Relaxed structures: PbTiO3/CaHf0.25Sn0.75O3 on LSAT(001)

Each layer is strained to the substrate's lattice, and an alloy is one ordered cell. In a superlattice, the layers' middles were held while the interfaces relaxed.

A superlattice of the two layers (Ca11Hf3O72Pb13Sn8Ti13), relaxed in r2SCAN:
120
Lattice="5.463 0 0 0 5.463 0 -0.0351 0.0836 48.2411" pbc="T T T"
Hf 0.011 5.413 0.064
Ti 2.665 2.69 0.169
O 3.814 1.19 0.385
O 4.282 3.835 0.399
Ca 5.39 2.49 1.991
O 2.249 2.869 2.037
Ca 2.771 5.215 1.987
O 0.476 0.156 2.071
O 3.776 1.073 3.605
O 4.394 3.805 3.603
Sn 5.443 0.011 4.06
Sn 2.736 2.74 4.067
O 1.066 1.661 4.491
O 1.652 4.389 4.489
Ca 0.065 3.012 6.046
Ca 2.661 0.285 6.058
O 3.279 2.565 6.06
O 4.926 5.304 6.056
O 1.05 1.713 7.65
O 1.681 4.433 7.665
Hf 5.45 0.032 8.073
Sn 2.719 2.763 8.073
O 3.756 1.093 8.481
O 4.387 3.813 8.496
O 0.503 0.213 10.098
Ca 5.378 2.511 10.106
O 2.168 2.954 10.099
Ca 2.771 5.236 10.091
O 3.779 1.123 11.662
O 4.377 3.854 11.67
Sn 5.444 0.047 12.109
Sn 2.712 2.779 12.109
O 1.048 1.704 12.549
O 1.645 4.435 12.557
Ca 2.654 0.322 14.128
O 3.256 2.604 14.12
Ca 0.046 3.047 14.113
O 4.922 5.345 14.121
O 1.037 1.741 15.703
O 1.662 4.465 15.746
Hf 5.428 0.073 16.143
Sn 2.704 2.794 16.138
O 3.728 1.117 16.543
O 4.373 3.845 16.575
O 0.46 0.277 18.163
Ca 5.356 2.576 18.208
O 2.163 2.957 18.154
Ca 2.737 5.265 18.172
O 3.755 1.167 19.774
O 4.333 3.911 19.796
Sn 5.436 0.095 20.171
Sn 2.66 2.8 20.167
O 1.666 4.525 20.415
O 0.935 1.832 20.599
O 3.067 2.818 22.24
Pb 2.679 0.18 22.283
O 5.171 5.392 22.255
Ca 5.441 2.992 22.39
O 1.191 1.568 24.005
O 1.425 4.234 24.067
Ti 5.421 0.177 24.197
Ti 2.745 2.901 24.184
O 3.949 1.31 24.333
O 4.204 4.025 24.351
O 2.577 2.741 26.212
Pb 0.001 2.946 26.23
O 0.107 5.504 26.208
Pb 2.715 0.214 26.25
Ti -0.007 0.154 28.21
O 4.158 1.495 28.166
Ti 2.696 2.884 28.205
O 3.982 4.232 28.157
O 1.468 1.286 28.268
O 1.213 4.02 28.261
Pb 2.717 0.159 30.228
O 2.733 2.779 30.218
Pb 5.425 2.892 30.227
O 5.399 5.507 30.218
Ti 5.428 0.086 32.216
O 3.923 1.312 32.218
O 1.191 1.59 32.214
Ti 2.696 2.817 32.216
O 4.201 4.044 32.218
O 1.47 4.322 32.214
Pb 2.696 0.085 34.219
O 5.431 0.085 34.219
O 2.693 2.817 34.219
Pb 5.428 2.817 34.219
Ti 5.428 0.085 36.222
O 1.47 1.312 36.224
O 4.201 1.59 36.221
Ti 2.696 2.817 36.222
O 1.191 4.043 36.224
O 3.923 4.321 36.221
Pb 2.697 0.085 38.226
O 5.425 0.085 38.226
O 2.699 2.816 38.226
Pb 5.427 2.816 38.226
O 1.178 1.636 40.199
O 4.186 4.103 40.248
O 1.482 4.373 40.195
Ti -0.028 5.496 40.206
O 3.946 1.367 40.253
Ti 2.687 2.763 40.251
O 0.044 0.15 42.223
Pb -0.023 2.693 42.212
O 2.622 2.898 42.207
Pb 2.682 5.412 42.212
O 4.126 1.56 44.141
O 4.009 4.286 44.153
Ti 5.412 5.491 44.188
O 1.341 1.496 44.293
Ti 2.711 2.754 44.293
O 1.325 4.229 44.306
O 5.278 0.167 46.215
Pb 5.419 2.717 46.163
O 2.858 2.867 46.236
Pb 2.68 5.434 46.17
O 1.057 1.811 48.139
O 1.69 4.461 48.138
